Relaxed structures from a DFT study of Si substituting for Al at the Σ5 (210)[001] symmetric tilt grain boundary in L12 Al3Sc

They can include metastable forms and reference structures, such as a clean host or a free molecule. Learned potentials proposed many of the starting structures, and made any amorphous part.

A periodic cell (Al125Sc42Si), relaxed in r2SCAN with the first 24 atoms held:
168
Lattice="12.2598 0 0 0 9.1379 0 0 0 26.415" pbc="T T T"
Al 2.043 1.541 0.216
Al 6.13 1.541 0.216
Al 10.217 1.541 0.216
Sc 0 8.482 0.871
Sc 4.087 8.482 0.871
Sc 8.173 8.482 0.871
Al 2.043 4.019 1.262
Al 6.13 4.019 1.262
Al 10.217 4.019 1.262
Al 0 2.273 1.929
Al 4.087 2.273 1.929
Al 8.173 2.273 1.929
Al 0 6.841 24.487
Al 4.087 6.841 24.487
Al 8.173 6.841 24.487
Al 2.043 8.588 25.153
Al 6.13 8.588 25.153
Al 10.217 8.588 25.153
Sc 0 3.913 25.544
Sc 4.087 3.913 25.544
Sc 8.173 3.913 25.544
Al 2.043 6.11 26.199
Al 6.13 6.11 26.199
Al 10.217 6.11 26.199
Al 2.046 6.924 2.256
Al 6.131 6.923 2.258
Al 10.219 6.923 2.258
Al 2.044 0.463 2.864
Al 6.13 0.463 2.865
Al 10.217 0.463 2.865
Sc 0 5.026 2.978
Sc 4.087 5.026 2.977
Sc 8.173 5.026 2.978
Al 0.001 7.796 3.833
Al 4.086 7.796 3.833
Al 8.173 7.796 3.833
Al 2.042 3.199 3.886
Al 6.128 3.2 3.887
Al 10.215 3.199 3.887
Sc 0 1.387 4.753
Sc 4.084 1.388 4.754
Sc 8.172 1.387 4.755
Al 2.043 5.927 4.816
Al 6.13 5.928 4.818
Al 10.216 5.928 4.818
Al 4.086 4.112 5.711
Al 8.172 4.113 5.713
Al 12.258 4.112 5.711
Al 2.042 8.689 5.66
Al 6.127 8.69 5.66
Al 10.217 8.69 5.659
Al 2.042 2.281 6.613
Al 6.128 2.285 6.613
Al 10.217 2.284 6.613
Sc 0.001 6.856 6.611
Sc 4.083 6.856 6.612
Sc 8.172 6.859 6.61
Al 0.004 0.454 7.525
Al 4.083 0.455 7.526
Al 8.173 0.46 7.514
Al 2.043 5.02 7.554
Al 6.13 5.023 7.561
Al 10.215 5.023 7.561
Al 2.042 7.769 8.407
Al 6.119 7.793 8.409
Al 10.226 7.793 8.409
Sc 0.003 3.191 8.466
Sc 4.083 3.191 8.466
Sc 8.173 3.185 8.471
Al 2.043 1.367 9.336
Al 6.116 1.367 9.338
Al 10.23 1.367 9.338
Al 0.012 5.913 9.365
Al 4.073 5.913 9.365
Al 8.172 5.919 9.379
Al 2.041 4.134 10.325
Al 6.124 4.115 10.35
Sc 0.053 8.65 10.302
Sc 4.03 8.649 10.302
Sc 8.171 8.692 10.251
Al 10.219 4.115 10.35
Si 2.04 6.734 10.916
Al 6.127 6.787 10.945
Al 10.213 6.787 10.945
Al 4.085 2.334 11.285
Al 8.171 2.316 11.29
Al 12.256 2.335 11.285
Al 6.119 0.588 11.947
Al 10.224 0.587 11.947
Al 2.042 0.677 11.98
Sc 8.173 5.237 12.33
Sc 0.033 5.298 12.311
Sc 4.052 5.298 12.311
Al 2.038 3.098 12.991
Al 6.115 3.059 12.995
Al 10.221 3.059 12.995
Al 2.044 7.615 13.301
Al 6.126 7.624 13.404
Al 10.221 7.623 13.404
Sc -0.001 0.656 14.083
Sc 4.085 0.656 14.083
Sc 8.173 0.674 14.076
Al 2.043 5.172 14.471
Al 6.122 5.16 14.455
Al 10.224 5.16 14.454
Al 0.007 6.891 15.109
Al 4.077 6.891 15.109
Al 8.172 6.887 15.12
Al 2.043 2.227 15.449
Al 6.129 2.226 15.455
Al 10.218 2.226 15.455
Al 2.045 8.69 16.045
Al 6.133 8.694 16.06
Al 10.218 8.694 16.06
Sc 0.001 4.13 16.163
Sc 4.085 4.129 16.163
Sc 8.173 4.13 16.16
Al 0.001 1.361 17.028
Al 4.085 1.36 17.028
Al 8.173 1.361 17.028
Al 2.045 5.951 17.086
Al 6.131 5.954 17.076
Al 10.218 5.954 17.076
Sc 0.001 7.767 17.938
Sc 4.086 7.767 17.938
Sc 8.173 7.767 17.941
Al 2.043 3.225 18.008
Al 6.13 3.227 18.007
Al 10.217 3.227 18.007
Al 2.043 0.466 18.842
Al 6.129 0.466 18.847
Al 10.217 0.466 18.847
Al 4.086 5.038 18.903
Al 8.172 5.038 18.901
Al 12.258 5.038 18.903
Sc 0 2.296 19.803
Sc 4.086 2.296 19.803
Sc 8.173 2.297 19.803
Al 2.043 6.865 19.803
Al 6.129 6.864 19.801
Al 10.216 6.864 19.801
Al 0 8.69 20.7
Al 4.087 8.69 20.7
Al 8.174 8.69 20.7
Al 2.043 4.126 20.757
Al 6.13 4.125 20.759
Al 10.216 4.125 20.759
Al 2.043 1.365 21.597
Al 6.13 1.365 21.596
Al 10.216 1.365 21.597
Sc -0.001 5.962 21.663
Sc 4.086 5.962 21.663
Sc 8.172 5.962 21.663
Al 2.041 7.774 22.528
Al 6.128 7.774 22.527
Al 10.215 7.774 22.528
Al -0.001 3.23 22.582
Al 4.086 3.23 22.582
Al 8.173 3.23 22.582
Sc 0 0.459 23.435
Sc 4.086 0.459 23.436
Sc 8.173 0.459 23.435
Al 6.127 5.032 23.55
Al 10.213 5.032 23.549
Al 2.04 5.032 23.551
Al 2.042 2.357 24.158
Al 6.129 2.357 24.158
Al 10.216 2.357 24.158

A periodic cell (Al125Sc42Si), relaxed in r2SCAN with the first 24 atoms held:
168
Lattice="12.2598 0 0 0 9.1379 0 0 0 26.415" pbc="T T T"
Al 2.043 1.541 0.216
Al 6.13 1.541 0.216
Al 10.217 1.541 0.216
Sc 0 8.482 0.871
Sc 4.087 8.482 0.871
Sc 8.173 8.482 0.871
Al 2.043 4.019 1.262
Al 6.13 4.019 1.262
Al 10.217 4.019 1.262
Al 0 2.273 1.929
Al 4.087 2.273 1.929
Al 8.173 2.273 1.929
Al 0 6.841 24.487
Al 4.087 6.841 24.487
Al 8.173 6.841 24.487
Al 2.043 8.588 25.153
Al 6.13 8.588 25.153
Al 10.217 8.588 25.153
Sc 0 3.913 25.544
Sc 4.087 3.913 25.544
Sc 8.173 3.913 25.544
Al 2.043 6.11 26.199
Al 6.13 6.11 26.199
Al 10.217 6.11 26.199
Al 2.045 6.923 2.257
Al 6.132 6.923 2.257
Al 10.218 6.923 2.257
Al 2.044 0.463 2.862
Al 6.131 0.462 2.864
Al 10.216 0.462 2.864
Sc 0 5.026 2.978
Sc 4.087 5.025 2.978
Sc 8.174 5.025 2.978
Al 0 7.794 3.832
Al 4.087 7.794 3.832
Al 8.173 7.794 3.833
Al 2.042 3.198 3.886
Al 6.128 3.199 3.887
Al 10.215 3.199 3.887
Sc -0.001 1.385 4.751
Sc 4.085 1.385 4.751
Sc 8.172 1.384 4.753
Al 2.043 5.926 4.817
Al 6.13 5.926 4.818
Al 10.216 5.926 4.818
Al 0 4.109 5.711
Al 4.084 4.109 5.711
Al 8.172 4.111 5.712
Al 2.042 8.688 5.661
Al 6.127 8.687 5.66
Al 10.217 8.688 5.66
Al 2.043 2.282 6.609
Al 6.128 2.283 6.609
Al 10.217 2.283 6.609
Sc 0 6.854 6.607
Sc 4.085 6.854 6.607
Sc 8.173 6.855 6.613
Al 0.003 0.455 7.519
Al 4.085 0.454 7.519
Al 8.173 0.46 7.512
Al 2.043 5.021 7.564
Al 6.129 5.022 7.562
Al 10.217 5.022 7.561
Al 2.043 7.783 8.407
Al 6.119 7.787 8.414
Al 10.226 7.788 8.414
Sc 0.001 3.18 8.467
Sc 4.085 3.18 8.467
Sc 8.173 3.188 8.466
Al 2.044 1.379 9.337
Al 6.123 1.367 9.328
Al 10.224 1.367 9.328
Al 4.092 5.916 9.378
Al 8.172 5.922 9.386
Al 12.252 5.916 9.378
Sc 8.172 8.69 10.249
Al 2.042 4.094 10.348
Al 6.127 4.115 10.347
Al 10.217 4.115 10.347
Sc 0.048 8.694 10.3
Sc 4.036 8.693 10.301
Al 2.041 6.728 10.934
Al 6.12 6.79 10.957
Al 10.221 6.791 10.957
Al 0.006 2.323 11.276
Al 4.077 2.324 11.276
Al 8.171 2.316 11.28
Si 2.042 0.592 11.947
Al 6.126 0.587 11.944
Al 10.219 0.587 11.943
Sc 0.01 5.213 12.33
Sc 4.075 5.214 12.331
Sc 8.173 5.237 12.332
Al 2.039 3.015 12.984
Al 6.131 3.056 12.997
Al 10.205 3.055 12.997
Al 2.045 7.64 13.357
Al 6.119 7.633 13.413
Al 10.229 7.633 13.414
Sc 0.045 0.708 14.025
Sc 4.042 0.709 14.025
Sc 8.174 0.695 14.069
Al 2.044 5.146 14.46
Al 6.124 5.161 14.46
Al 10.223 5.161 14.46
Al 0.014 6.9 15.111
Al 4.071 6.9 15.111
Al 8.173 6.896 15.12
Al 6.122 2.231 15.453
Al 10.226 2.23 15.453
Al 2.044 2.254 15.461
Al 2.046 8.703 16.04
Al 6.123 8.701 16.052
Al 10.229 8.701 16.052
Sc -0.001 4.141 16.172
Sc 4.087 4.141 16.172
Sc 8.173 4.134 16.157
Al 0.004 1.365 17.023
Al 4.083 1.365 17.022
Al 8.174 1.364 17.022
Al 2.045 5.967 17.075
Al 6.131 5.961 17.078
Al 10.219 5.961 17.078
Sc 0.003 7.773 17.942
Sc 4.085 7.773 17.942
Sc 8.174 7.772 17.941
Al 2.043 3.235 18.015
Al 6.13 3.231 18.006
Al 10.217 3.231 18.007
Al 2.043 0.472 18.848
Al 6.129 0.469 18.845
Al 10.218 0.469 18.845
Al -0.001 5.045 18.905
Al 4.087 5.045 18.905
Al 8.173 5.043 18.901
Sc 0 2.3 19.804
Sc 4.086 2.3 19.804
Sc 8.173 2.298 19.8
Al 2.043 6.87 19.802
Al 6.13 6.869 19.802
Al 10.216 6.869 19.802
Al 0.001 8.694 20.701
Al 4.086 8.694 20.701
Al 8.174 8.693 20.7
Al 2.043 4.128 20.762
Al 6.13 4.128 20.758
Al 10.216 4.128 20.758
Al 2.043 1.366 21.598
Al 6.13 1.367 21.597
Al 10.216 1.367 21.597
Sc -0.001 5.965 21.664
Sc 4.086 5.965 21.664
Sc 8.173 5.964 21.663
Al 2.042 7.777 22.528
Al 6.129 7.776 22.527
Al 10.215 7.776 22.527
Al 0 3.232 22.582
Al 4.086 3.231 22.583
Al 8.173 3.231 22.581
Sc -0.001 0.46 23.437
Sc 4.087 0.46 23.437
Sc 8.173 0.46 23.437
Al 2.041 5.033 23.55
Al 6.128 5.033 23.55
Al 10.213 5.033 23.549
Al 2.043 2.358 24.159
Al 6.129 2.358 24.159
Al 10.216 2.359 24.159

A periodic cell (Al125Sc42Si), relaxed in r2SCAN with the first 24 atoms held:
168
Lattice="12.2598 0 0 0 9.1379 0 0 0 26.415" pbc="T T T"
Al 2.043 1.541 0.216
Al 6.13 1.541 0.216
Al 10.217 1.541 0.216
Sc 0 8.482 0.871
Sc 4.087 8.482 0.871
Sc 8.173 8.482 0.871
Al 2.043 4.019 1.262
Al 6.13 4.019 1.262
Al 10.217 4.019 1.262
Al 0 2.273 1.929
Al 4.087 2.273 1.929
Al 8.173 2.273 1.929
Al 0 6.841 24.487
Al 4.087 6.841 24.487
Al 8.173 6.841 24.487
Al 2.043 8.588 25.153
Al 6.13 8.588 25.153
Al 10.217 8.588 25.153
Sc 0 3.913 25.544
Sc 4.087 3.913 25.544
Sc 8.173 3.913 25.544
Al 2.043 6.11 26.199
Al 6.13 6.11 26.199
Al 10.217 6.11 26.199
Al 2.045 6.921 2.254
Al 6.133 6.92 2.255
Al 10.217 6.921 2.256
Al 2.044 0.461 2.856
Al 6.132 0.46 2.86
Al 10.215 0.461 2.86
Sc 0.001 5.025 2.976
Sc 4.087 5.024 2.975
Sc 8.174 5.024 2.98
Al 0 7.792 3.825
Al 4.088 7.792 3.825
Al 8.173 7.793 3.829
Al 2.042 3.198 3.88
Al 6.128 3.2 3.885
Al 10.215 3.2 3.886
Sc 4.086 1.385 4.738
Sc 8.172 1.387 4.746
Sc 12.258 1.385 4.739
Al 2.043 5.921 4.813
Al 6.129 5.922 4.815
Al 10.216 5.922 4.816
Al 2.043 8.686 5.641
Al 6.13 8.686 5.644
Al 10.215 8.686 5.645
Al 0 4.106 5.715
Al 4.084 4.106 5.715
Al 8.172 4.111 5.714
Al 2.043 2.274 6.58
Al 6.123 2.291 6.607
Al 10.222 2.291 6.607
Sc 0 6.853 6.599
Sc 4.086 6.853 6.598
Sc 8.172 6.857 6.608
Al 0.001 0.454 7.467
Al 4.087 0.454 7.466
Al 8.173 0.467 7.498
Al 2.043 5.02 7.558
Al 6.118 5.015 7.569
Al 10.228 5.015 7.569
Al 2.042 7.777 8.367
Al 6.121 7.791 8.392
Al 10.224 7.791 8.392
Sc 0.056 3.144 8.489
Sc 4.031 3.145 8.489
Sc 8.173 3.194 8.467
Si 2.044 1.343 9.276
Al 6.13 1.385 9.319
Al 10.218 1.386 9.319
Al 0.006 5.926 9.379
Al 4.079 5.926 9.379
Al 8.172 5.926 9.385
Sc 0.045 8.749 10.19
Sc 4.038 8.749 10.191
Sc 8.172 8.694 10.225
Al 6.12 4.126 10.346
Al 10.223 4.126 10.346
Al 2.042 4.138 10.37
Al 6.109 6.817 10.949
Al 10.231 6.817 10.949
Al 2.041 6.817 10.954
Al 4.094 2.329 11.307
Al 8.171 2.311 11.28
Al 12.247 2.328 11.306
Al 2.042 0.592 11.931
Al 6.119 0.563 11.931
Al 10.225 0.564 11.931
Sc 0.001 5.248 12.341
Sc 4.084 5.246 12.341
Sc 8.173 5.247 12.333
Al 6.131 3.044 12.994
Al 10.206 3.045 12.992
Al 2.038 3.053 12.994
Al 2.045 7.628 13.425
Al 6.135 7.618 13.428
Al 10.213 7.618 13.427
Sc 0.002 0.687 14.065
Sc 4.084 0.688 14.065
Sc 8.173 0.688 14.067
Al 2.044 5.146 14.476
Al 6.132 5.143 14.471
Al 10.216 5.142 14.471
Al 0.001 6.887 15.132
Al 4.085 6.887 15.132
Al 8.173 6.884 15.134
Al 2.044 2.237 15.461
Al 6.131 2.232 15.463
Al 10.218 2.233 15.462
Al 2.046 8.697 16.067
Al 6.133 8.698 16.067
Al 10.219 8.698 16.067
Sc 0.001 4.132 16.184
Sc 4.087 4.132 16.184
Sc 8.174 4.13 16.186
Al 0.001 1.361 17.034
Al 4.086 1.361 17.034
Al 8.174 1.36 17.035
Al 2.045 5.955 17.094
Al 6.132 5.955 17.091
Al 10.218 5.955 17.091
Al 2.043 3.227 18.022
Al 6.13 3.226 18.02
Al 10.217 3.226 18.021
Sc 0 7.768 17.953
Sc 4.088 7.767 17.953
Sc 8.174 7.767 17.953
Al 2.043 0.466 18.856
Al 6.13 0.466 18.856
Al 10.217 0.466 18.856
Al 0 5.039 18.916
Al 4.086 5.039 18.916
Al 8.173 5.039 18.916
Sc 0 2.295 19.812
Sc 4.087 2.295 19.812
Sc 8.173 2.295 19.811
Al 2.043 6.864 19.812
Al 6.13 6.864 19.812
Al 10.217 6.864 19.812
Al 0.001 8.69 20.708
Al 4.087 8.69 20.708
Al 8.174 8.69 20.708
Al 2.043 4.125 20.767
Al 6.13 4.125 20.767
Al 10.216 4.125 20.767
Al 2.043 1.364 21.604
Al 6.13 1.365 21.603
Al 10.216 1.365 21.604
Sc 0 5.962 21.671
Sc 4.086 5.962 21.67
Sc 8.173 5.962 21.67
Al 2.042 7.775 22.533
Al 6.128 7.774 22.533
Al 10.215 7.775 22.532
Al -0.001 3.23 22.587
Al 4.086 3.23 22.588
Al 8.173 3.229 22.587
Sc 0 0.461 23.442
Sc 4.086 0.461 23.442
Sc 8.173 0.46 23.442
Al 2.04 5.032 23.554
Al 6.127 5.032 23.553
Al 10.214 5.032 23.553
Al 2.043 2.358 24.162
Al 6.13 2.358 24.162
Al 10.216 2.358 24.162

A periodic cell (Al125Sc42Si), relaxed in r2SCAN with the first 24 atoms held:
168
Lattice="12.2598 0 0 0 9.1379 0 0 0 26.415" pbc="T T T"
Al 2.043 1.541 0.216
Al 6.13 1.541 0.216
Al 10.217 1.541 0.216
Sc 0 8.482 0.871
Sc 4.087 8.482 0.871
Sc 8.173 8.482 0.871
Al 2.043 4.019 1.262
Al 6.13 4.019 1.262
Al 10.217 4.019 1.262
Al 0 2.273 1.929
Al 4.087 2.273 1.929
Al 8.173 2.273 1.929
Al 0 6.841 24.487
Al 4.087 6.841 24.487
Al 8.173 6.841 24.487
Al 2.043 8.588 25.153
Al 6.13 8.588 25.153
Al 10.217 8.588 25.153
Sc 0 3.913 25.544
Sc 4.087 3.913 25.544
Sc 8.173 3.913 25.544
Al 2.043 6.11 26.199
Al 6.13 6.11 26.199
Al 10.217 6.11 26.199
Al 2.045 6.92 2.255
Al 6.132 6.92 2.256
Al 10.218 6.92 2.256
Al 2.044 0.459 2.86
Al 6.131 0.459 2.861
Al 10.217 0.459 2.861
Sc 0 5.023 2.976
Sc 4.087 5.023 2.976
Sc 8.174 5.022 2.977
Al 0 7.791 3.828
Al 4.087 7.791 3.829
Al 8.173 7.79 3.83
Al 2.042 3.195 3.884
Al 6.128 3.195 3.884
Al 10.215 3.195 3.884
Sc -0.001 1.381 4.745
Sc 4.086 1.381 4.745
Sc 8.172 1.381 4.746
Al 2.043 5.92 4.813
Al 6.13 5.92 4.814
Al 10.216 5.92 4.814
Al -0.001 4.104 5.708
Al 4.085 4.105 5.708
Al 8.172 4.103 5.709
Al 2.042 8.681 5.65
Al 6.129 8.681 5.652
Al 10.215 8.681 5.652
Al 2.043 2.277 6.604
Al 6.13 2.276 6.605
Al 10.216 2.276 6.605
Sc -0.001 6.848 6.602
Sc 4.086 6.848 6.603
Sc 8.173 6.846 6.607
Al 8.173 0.449 7.505
Al 0 0.45 7.503
Al 4.086 0.451 7.503
Al 2.043 5.013 7.553
Al 6.13 5.013 7.56
Al 10.216 5.013 7.56
Al 2.042 7.772 8.398
Al 6.128 7.771 8.402
Al 10.217 7.771 8.402
Sc 4.088 3.174 8.466
Sc 8.173 3.175 8.464
Sc 12.258 3.174 8.465
Al 2.044 1.36 9.325
Al 6.13 1.357 9.322
Al 10.216 1.356 9.322
Al -0.001 5.904 9.377
Al 4.085 5.904 9.377
Al 8.172 5.903 9.384
Sc 0.002 8.675 10.246
Sc 4.081 8.676 10.246
Sc 8.172 8.667 10.245
Al 2.042 4.096 10.314
Al 6.126 4.096 10.349
Al 10.217 4.096 10.349
Al 2.04 6.76 10.952
Al 6.118 6.764 10.961
Al 10.222 6.764 10.96
Al 0.016 2.292 11.282
Al 4.065 2.293 11.283
Al 8.171 2.291 11.277
Al 2.042 0.563 11.94
Al 6.126 0.559 11.943
Al 10.218 0.558 11.943
Sc 0.028 5.154 12.333
Sc 4.055 5.155 12.333
Sc 8.172 5.216 12.333
Si 2.035 3.015 12.907
Al 6.136 3.028 12.994
Al 10.199 3.028 12.993
Al 2.044 7.581 13.415
Al 6.129 7.609 13.422
Al 10.219 7.609 13.422
Sc 4.088 0.677 14.074
Sc 8.173 0.686 14.074
Sc 12.259 0.678 14.074
Al 2.043 5.033 14.466
Al 6.121 5.134 14.464
Al 10.225 5.133 14.464
Al 0.009 6.868 15.121
Al 4.077 6.868 15.121
Al 8.173 6.881 15.126
Al 2.043 2.309 15.385
Al 6.126 2.236 15.464
Al 10.223 2.236 15.464
Al 2.046 8.72 16.043
Al 6.13 8.697 16.06
Al 10.222 8.698 16.06
Sc 4.096 4.144 16.211
Sc 8.173 4.13 16.175
Sc 12.251 4.145 16.212
Al 0.016 1.375 17.021
Al 4.071 1.375 17.02
Al 8.174 1.363 17.032
Al 2.045 5.965 17.092
Al 6.135 5.964 17.087
Al 10.214 5.964 17.087
Sc 0.004 7.779 17.939
Sc 4.083 7.779 17.939
Sc 8.174 7.773 17.947
Al 2.043 3.238 18.022
Al 6.135 3.232 18.022
Al 10.212 3.232 18.023
Al 6.128 0.471 18.849
Al 10.219 0.471 18.849
Al 2.043 0.476 18.852
Al 8.173 5.045 18.911
Al 4.089 5.052 18.923
Al 12.256 5.052 18.925
Sc 0.001 2.303 19.806
Sc 4.086 2.303 19.806
Sc 8.173 2.3 19.811
Al 2.043 6.872 19.806
Al 6.129 6.872 19.808
Al 10.217 6.873 19.808
Al 0.001 8.696 20.702
Al 4.087 8.696 20.703
Al 8.174 8.695 20.705
Al 2.043 4.133 20.763
Al 6.129 4.131 20.766
Al 10.217 4.131 20.766
Al 2.043 1.372 21.601
Al 6.129 1.368 21.6
Al 10.217 1.369 21.6
Sc -0.001 5.969 21.672
Sc 4.086 5.968 21.672
Sc 8.173 5.966 21.668
Al 2.042 7.779 22.531
Al 6.129 7.779 22.531
Al 10.214 7.779 22.531
Al 0.001 3.233 22.585
Al 4.085 3.233 22.585
Al 8.173 3.233 22.586
Sc 0 0.463 23.439
Sc 4.086 0.462 23.439
Sc 8.173 0.462 23.44
Al 2.041 5.034 23.553
Al 6.127 5.034 23.553
Al 10.214 5.035 23.553
Al 2.042 2.359 24.161
Al 6.129 2.359 24.16
Al 10.216 2.36 24.16

A periodic cell (Al125Sc42Si), relaxed in r2SCAN with the first 24 atoms held:
168
Lattice="12.2598 0 0 0 9.1379 0 0 0 26.415" pbc="T T T"
Al 2.043 1.541 0.216
Al 6.13 1.541 0.216
Al 10.217 1.541 0.216
Sc 0 8.482 0.871
Sc 4.087 8.482 0.871
Sc 8.173 8.482 0.871
Al 2.043 4.019 1.262
Al 6.13 4.019 1.262
Al 10.217 4.019 1.262
Al 0 2.273 1.929
Al 4.087 2.273 1.929
Al 8.173 2.273 1.929
Al 0 6.841 24.487
Al 4.087 6.841 24.487
Al 8.173 6.841 24.487
Al 2.043 8.588 25.153
Al 6.13 8.588 25.153
Al 10.217 8.588 25.153
Sc 0 3.913 25.544
Sc 4.087 3.913 25.544
Sc 8.173 3.913 25.544
Al 2.043 6.11 26.199
Al 6.13 6.11 26.199
Al 10.217 6.11 26.199
Al 2.042 6.927 2.259
Al 6.132 6.927 2.255
Al 10.223 6.927 2.259
Al 2.042 0.465 2.864
Al 6.131 0.466 2.86
Al 10.219 0.465 2.864
Sc 0.001 5.029 2.979
Sc 4.086 5.03 2.973
Sc 8.175 5.031 2.973
Al 0 7.796 3.844
Al 4.085 7.801 3.829
Al 8.175 7.8 3.829
Al 2.041 3.208 3.889
Al 6.128 3.204 3.88
Al 10.215 3.208 3.889
Sc -0.001 1.396 4.749
Sc 4.085 1.395 4.745
Sc 8.173 1.395 4.746
Al 2.038 5.936 4.819
Al 6.13 5.931 4.812
Al 10.222 5.936 4.819
Al 6.129 8.696 5.648
Al -0.001 4.123 5.717
Al 4.084 4.119 5.707
Al 8.174 4.119 5.707
Al 2.037 8.696 5.652
Al 10.221 8.695 5.652
Al 2.038 2.296 6.611
Al 6.13 2.297 6.601
Al 10.221 2.296 6.611
Sc 4.085 6.865 6.602
Sc 8.174 6.865 6.602
Sc -0.001 6.846 6.666
Al 0 0.479 7.507
Al 4.087 0.471 7.5
Al 8.175 0.471 7.499
Al 2.065 5.033 7.558
Al 6.13 5.029 7.556
Al 10.195 5.033 7.558
Al 2.066 7.809 8.385
Al 6.13 7.789 8.394
Al 10.193 7.808 8.386
Sc 4.087 3.192 8.463
Sc 8.174 3.193 8.463
Sc 0 3.262 8.49
Al 2.035 1.382 9.323
Al 6.131 1.377 9.323
Al 10.227 1.382 9.323
Si -0.001 5.933 9.4
Al 4.095 5.919 9.372
Al 8.164 5.92 9.372
Sc -0.001 8.636 10.209
Sc 4.083 8.686 10.233
Sc 8.175 8.686 10.233
Al 6.129 4.112 10.345
Al 2.06 4.105 10.355
Al 10.197 4.104 10.355
Al 2.048 6.774 10.925
Al 10.208 6.774 10.925
Al 6.128 6.789 10.95
Al -0.001 2.293 11.277
Al 4.085 2.3 11.283
Al 8.172 2.3 11.283
Al 2.034 0.558 11.931
Al 6.129 0.562 11.94
Al 10.225 0.559 11.931
Sc 0.001 5.216 12.275
Sc 4.079 5.226 12.324
Sc 8.181 5.225 12.324
Al 2.036 3.026 12.994
Al 6.125 3.035 12.993
Al 10.216 3.026 12.993
Al 2.034 7.596 13.399
Al 6.131 7.606 13.417
Al 10.228 7.597 13.4
Sc 0 0.659 14.077
Sc 4.081 0.655 14.073
Sc 8.179 0.655 14.073
Al 2.037 5.129 14.458
Al 6.13 5.135 14.46
Al 10.225 5.13 14.457
Al 0 6.866 15.121
Al 4.081 6.869 15.12
Al 8.178 6.87 15.12
Al 2.044 2.213 15.458
Al 6.131 2.212 15.457
Al 10.217 2.213 15.458
Al 2.045 8.678 16.06
Al 6.133 8.679 16.061
Al 10.221 8.679 16.06
Sc 0.001 4.111 16.173
Sc 4.086 4.115 16.169
Sc 8.174 4.115 16.169
Al 0.001 1.344 17.032
Al 4.087 1.345 17.03
Al 8.174 1.345 17.03
Al 2.044 5.939 17.08
Al 6.132 5.94 17.081
Al 10.22 5.939 17.08
Sc 0.001 7.754 17.946
Sc 4.086 7.753 17.944
Sc 8.175 7.753 17.944
Al 2.044 3.213 18.013
Al 6.13 3.213 18.011
Al 10.216 3.213 18.013
Al 2.044 0.454 18.85
Al 6.13 0.453 18.85
Al 10.217 0.454 18.849
Al -0.001 5.027 18.908
Al 4.086 5.027 18.907
Al 8.173 5.027 18.907
Sc 0 2.285 19.806
Sc 4.087 2.285 19.807
Sc 8.173 2.285 19.807
Al 2.043 6.854 19.806
Al 6.13 6.854 19.805
Al 10.216 6.854 19.805
Al 0.001 8.681 20.703
Al 4.088 8.681 20.703
Al 8.174 8.681 20.702
Al 2.043 4.117 20.762
Al 6.13 4.117 20.761
Al 10.216 4.117 20.762
Al 2.043 1.357 21.599
Al 6.13 1.357 21.599
Al 10.216 1.357 21.599
Sc 0 5.955 21.666
Sc 4.086 5.954 21.666
Sc 8.173 5.954 21.666
Al 2.042 7.768 22.53
Al 6.128 7.768 22.53
Al 10.215 7.768 22.53
Al 0 3.224 22.584
Al 4.086 3.224 22.584
Al 8.173 3.224 22.584
Sc 0 0.455 23.436
Sc 4.087 0.455 23.436
Sc 8.173 0.456 23.436
Al 2.041 5.028 23.552
Al 6.127 5.028 23.551
Al 10.213 5.028 23.551
Al 2.043 2.354 24.16
Al 6.129 2.354 24.159
Al 10.216 2.354 24.16
